Relaxed surfaces of Ga2GeSe (I-42d)

Miller indices refer to the conventional cell with roughly a = 5.8 Å, c = 11.7 Å. A slab's termination, or an adsorbate's site, needn't be the most stable one. Unless it was free, the lattice is the bulk crystal's, which may come from another functional.

A (110) slab (12 Ga, 6 Ge and 6 Se atoms), relaxed in r2SCAN+rVV10:
24
Lattice="7.0392 0 0 -2.4121 6.6131 0 0 0 24.1999" pbc="T T F"
Ge 2.536 3.276 6.552
Se 4.572 6.609 7.062
Ga 0.448 2.378 7.471
Ga 2.362 5.497 7.556
Ga 3.335 2.463 8.771
Se 5.762 3.343 9.02
Ge 3.409 0.066 9.142
Ga -1.284 5.889 9.158
Se 2.236 3.381 10.991
Ge 6.959 0.029 11.115
Ga 2.23 5.95 11.099
Ga -0.124 2.451 11.163
Ga -1.33 5.758 13.037
Ga 3.436 2.644 13.101
Ge 5.753 3.335 13.085
Se 3.442 0.074 13.209
Ga -0.078 2.583 15.042
Ge 2.203 3.373 15.058
Se 6.968 0.037 15.18
Ga 2.129 5.769 15.429
Ga 3.568 2.191 16.644
Ga -0.758 5.684 16.729
Se 5.778 3.302 17.138
Ge 1.33 6.583 17.648

A (102) slab (24 Ga, 12 Ge and 12 Se atoms), relaxed in r2SCAN+rVV10:
48
Lattice="5.7071 0 0 0 16.2279 0 0 0 24.2538" pbc="T T F"
Ge 3.023 10.156 6.53
Ge 3.094 6.092 6.617
Se 2.857 2.028 7.046
Se 2.848 14.252 6.994
Ga 1.871 8.155 7.353
Ga 1.698 11.973 7.461
Ga 1.801 4.271 7.555
Ga 1.648 16.225 7.678
Ga 4.17 10.177 8.722
Ga 3.971 6.126 8.951
Ge 5.592 12.128 9.02
Ga 4.318 14.173 9.012
Se 5.633 8.103 9.063
Ge 5.53 0.02 9.199
Ga 4.174 2.013 9.216
Se 5.612 4.073 9.173
Se 2.768 10.141 11
Ga 1.345 0.123 11.112
Ge 2.779 6.117 11.072
Ga 1.214 12.138 11.057
Se 2.754 14.21 11.068
Ge 2.761 2.08 11.176
Ga 1.443 4.107 11.249
Ga 1.318 8.042 11.21
Ga 4.171 6.221 13.044
Ga 4.296 10.157 13.005
Ge 5.615 12.183 13.078
Ga 4.199 14.141 13.142
Se 5.607 0.054 13.186
Ga 4.067 2.125 13.197
Ge 5.632 8.146 13.181
Se 5.622 4.122 13.254
Ga 1.32 12.25 15.037
Se 2.759 10.19 15.081
Ge 2.676 14.244 15.055
Ga 1.465 0.09 15.242
Ge 2.738 2.136 15.234
Se 2.779 6.16 15.19
Ga 1.117 8.138 15.303
Ga 1.316 4.087 15.532
Ga 4.502 14.267 16.576
Ga 4.655 9.992 16.699
Ga 4.552 2.291 16.793
Ga 4.725 6.109 16.901
Se 0.003 12.235 17.207
Se 5.702 0.011 17.26
Ge 0.24 8.171 17.636
Ge 0.169 4.108 17.723

A (211) slab (20 Ga, 10 Ge and 10 Se atoms), relaxed in r2SCAN+rVV10 with the first 14 atoms held:
40
Lattice="7.0392 0 0 0.0985 10.7091 0 0 0 25.9831" pbc="T T F"
Ga 4.751 10.051 10.967
Ge 5.932 5.365 11.331
Ga 3.643 6.098 11.537
Ge 4.726 1.542 11.954
Ga 2.436 2.211 12.318
Se 3.618 8.428 12.577
Ga 1.231 9.226 12.994
Se 2.412 4.605 13.2
Ga 7.064 5.468 13.459
Ge 1.206 0.782 13.823
Ga 5.956 1.515 14.029
Ge 0.099 7.668 14.446
Ga 4.849 8.336 14.81
Se 5.932 3.844 15.069
Ge 6.961 9.978 6.767
Se 6.159 7.584 7.508
Ga 4.995 0.515 7.766
Se 4.833 2.981 8.095
Ga 3.898 7.753 8.344
Ge 3.406 9.994 8.91
Ga 1.06 10.524 8.932
Ga 2.746 3.8 9.006
Ge 2.404 6.158 9.388
Ga 7.087 6.837 9.734
Se 1.141 2.225 9.986
Ga 5.829 3.106 10.469
Se 7.106 9.141 10.773
Se 4.721 0.024 15.631
Ga 3.602 4.682 15.586
Ga 2.3 0.83 15.983
Ge 3.64 6.971 16.428
Ga 1.336 7.663 16.547
Ge 2.285 3.107 16.921
Ga 6.981 3.702 17.527
Se 1.475 9.918 17.597
Ga 5.382 7.881 17.91
Ga 6.078 10.45 17.949
Se 0.133 6.219 18.263
Ga 4.046 2.605 18.446
Ge 6.158 1.964 19.281

A (001) slab (12 Ga, 6 Ge and 6 Se atoms), relaxed in r2SCAN+rVV10:
24
Lattice="5.7071 0 0 0 5.7071 0 0 0 31.2427" pbc="T T F"
Ge 5.375 3.185 8.113
Ga 1.304 1.527 8.167
Se 2.931 5.593 8.486
Ga 4.362 1.59 9.832
Ga 1.351 4.044 9.83
Ge 2.856 2.823 11.294
Se 5.705 5.67 11.29
Ga 1.569 1.368 12.731
Ga 4.138 4.27 12.736
Se 0.001 2.82 14.154
Ge 2.853 5.674 14.206
Ga 4.28 1.295 15.621
Ga 1.427 4.345 15.621
Ge 0.001 5.674 17.037
Se 2.853 2.82 17.088
Ga 1.285 1.368 18.512
Ga 4.423 4.27 18.506
Ge 5.704 2.823 19.949
Se 2.856 5.67 19.953
Ga 4.199 1.59 21.411
Ga 1.502 4.044 21.413
Se 5.63 5.593 22.757
Ga 1.549 1.527 23.075
Ge 3.185 3.185 23.13

A (211) slab (40 Ga, 20 Ge and 20 Se atoms), relaxed in r2SCAN+rVV10 with the first 28 atoms held:
80
Lattice="10.7095 0 0 -0.1295 14.0778 0 0 0 26.4002" pbc="T T F"
Ga 10.03 2.381 10.967
Ga 9.965 9.42 10.967
Ge 5.355 1.157 11.331
Ge 5.29 8.196 11.331
Ga 6.067 3.453 11.537
Ga 6.002 10.492 11.537
Ge 1.521 2.328 11.954
Ge 1.456 9.367 11.954
Ga 2.168 4.623 12.318
Ga 2.103 11.662 12.318
Se 8.396 3.498 12.577
Se 8.331 10.537 12.577
Ga 9.172 5.893 12.994
Ga 9.108 12.932 12.994
Se 4.562 4.669 13.2
Se 4.497 11.708 13.2
Ga 5.468 0.025 13.459
Ga 5.403 7.064 13.459
Ge 0.728 5.84 13.823
Ge 0.663 12.879 13.823
Ga 1.505 1.097 14.029
Ga 1.44 8.136 14.029
Ge 7.603 7.011 14.446
Ge 7.539 14.05 14.446
Ga 8.316 2.267 14.81
Ga 8.251 9.306 14.81
Se 3.834 1.143 15.069
Se 3.769 8.182 15.069
Ge 10.009 0.22 6.805
Se 6.985 7.965 7.466
Se 7.624 1.023 7.557
Ga 0.546 2.09 7.811
Se 3.006 2.195 8.091
Se 2.936 9.191 8.134
Ga 7.807 3.301 8.334
Ga 0.506 8.665 8.251
Ga 7.485 10.078 8.313
Ge 9.793 10.546 8.748
Ge 10.051 3.882 8.823
Ga 10.393 12.942 8.848
Ga 3.842 4.264 9.003
Ga -0.035 6.261 9.007
Ga 3.708 11.33 9.031
Ge 6.162 4.695 9.411
Ge 6.067 11.738 9.382
Ga 6.852 0.023 9.747
Ga 6.661 7.088 9.664
Se 2.073 12.907 9.97
Se 2.304 5.86 10.079
Ga 3.083 1.201 10.476
Ga 3.057 8.272 10.505
Se 9.046 14.039 10.732
Se 9.044 7.068 10.755
Ga 4.461 10.549 15.496
Ga 4.688 3.489 15.591
Se -0.037 9.345 15.613
Se -0.002 2.33 15.651
Ga 0.806 4.826 16.027
Ga 0.673 11.731 15.968
Ge 6.721 10.501 16.256
Ge 7.003 3.531 16.432
Ga 7.427 12.763 16.52
Ga 7.723 5.871 16.597
Ge 3.102 4.772 16.932
Ge 2.923 11.793 16.922
Ga 3.643 0.052 17.481
Ga 3.814 7.089 17.541
Se 9.962 5.905 17.653
Se 9.663 12.373 17.657
Ga 7.784 1.659 17.835
Ga 10.353 0.978 17.973
Ga 0.057 8.329 18.007
Ga 7.397 9.183 18.164
Se 6.247 7.017 18.297
Se 6.015 13.967 18.253
Ga 2.534 2.971 18.395
Ga 2.704 9.999 18.488
Ge 1.896 0.839 19.235
Ge 2.224 7.861 19.302
Ge 9.378 10.081 19.312

A (110) slab (20 Ga, 10 Ge and 10 Se atoms), relaxed in r2SCAN+rVV10 with the first 16 atoms held:
40
Lattice="7.0392 0 0 -2.4121 6.6131 0 0 0 32.2711" pbc="T T F"
Ga -1.28 5.716 13.023
Se 3.52 0 13.109
Ge -1.206 3.307 13.109
Ga 3.544 2.55 13.194
Ga 0.024 2.55 15.041
Se 0 0 15.127
Ge 2.314 3.307 15.127
Ga 2.24 5.716 15.212
Ge 3.52 0 17.144
Ga 3.446 2.41 17.059
Se -1.206 3.307 17.144
Ga -1.182 5.856 17.23
Ga 2.338 5.856 19.077
Ge 0 0 19.162
Ga -0.074 2.41 19.248
Se 2.314 3.307 19.162
Ge 2.645 3.212 6.577
Se -2.375 6.566 7.038
Ga 0.54 2.332 7.476
Ga 2.461 5.454 7.524
Ga 3.43 2.419 8.812
Se -1.181 3.3 9.039
Ge 3.501 0.012 9.1
Ga -1.192 5.848 9.138
Ga 2.339 5.866 11.029
Se 2.345 3.307 11.052
Ge -2.402 6.601 11.089
Ga -0.036 2.406 11.188
Ga -1.242 5.712 21.083
Se 3.551 0 21.219
Ga 3.545 2.56 21.242
Ge -1.196 3.295 21.182
Ga 0.014 2.541 23.133
Ge 2.295 3.319 23.171
Se -2.387 6.607 23.232
Ga 2.224 5.726 23.46
Ga 3.667 2.147 24.747
Ga -0.666 5.639 24.795
Se -1.169 3.259 25.233
Ge 1.439 6.518 25.694
